Crystal record: Sb8S9 (R-3m)

The starting structure is a guess, made by putting other elements into another crystal's structure, and relaxing or resizing it with learned potentials.

VASP relaxed the cell in r2SCAN+D3(BJ), with PBE PAW potentials (S, Sb), a 450 eV cutoff, Gaussian smearing of 0.02 eV. A copy was also relaxed with rev-vdW-DF2 (VASP), the machine-learned potential SevenNet-l3i5+D3(BJ) and optPBE-vdW (VASP).

Computing times, on virtual CPUs of a shared Intel Xeon server
Method | k-points | One run
r2SCAN+D3(BJ) (VASP) | 6×6×6 | 3.4 min on 4 CPUs
rev-vdW-DF2 (VASP) | 6×6×6 | 3.9 min on 2 CPUs
optPBE-vdW (VASP) | 6×6×6 | 4.2 min on 2 CPUs
SevenNet-l3i5+D3(BJ) | n/a | under 1 s on 1 CPU
One run is the wall time to compute the 17-atom cell from scratch, at fixed geometry with those k-points, plus any analysis of its bands, orbitals and charges, which differs between methods.

The formation energy's elemental references include the S8 molecule. optPBE-vdW is a nonlocal van der Waals functional whose exchange was fitted to molecular dimers.

The crystal is trigonal (R-3m). Its primitive cell in fractional coordinates:
a, b, c = 3.926, 3.926, 32.116 Å; α, β, γ = 93.5°, 93.5°, 60°
S 0 0 0
S 0.0622 0.0622 0.1866
S 0.9378 0.9378 0.8134
S 0.238 0.238 0.714
S 0.762 0.762 0.286
S 0.3002 0.3002 0.9006
S 0.6998 0.6998 0.0994
S 0.4617 0.4617 0.3851
S 0.5383 0.5383 0.6149
Sb 0.1135 0.1135 0.3405
Sb 0.8865 0.8865 0.6595
Sb 0.1755 0.1755 0.5266
Sb 0.8245 0.8245 0.4734
Sb 0.3518 0.3518 0.0555
Sb 0.6482 0.6482 0.9445
Sb 0.41 0.41 0.2299
Sb 0.59 0.59 0.7701

Property | r2SCAN+D3(BJ) | rev-vdW-DF2 | SevenNet-l3i5+D3(BJ) | optPBE-vdW
Formation energy (eV/atom) | −0.256 | −0.303 | −0.318 | −0.305
Volume per atom (Å³) | 25.15 | 25.10 | 23.93 | 26.49
Bulk modulus (GPa) | n/a | n/a | 51 | n/a

It has no band gap in r2SCAN+D3(BJ).

At 0 K, SevenNet-l3i5+D3(BJ) finds no imaginary vibration in a supercell of 68 atoms.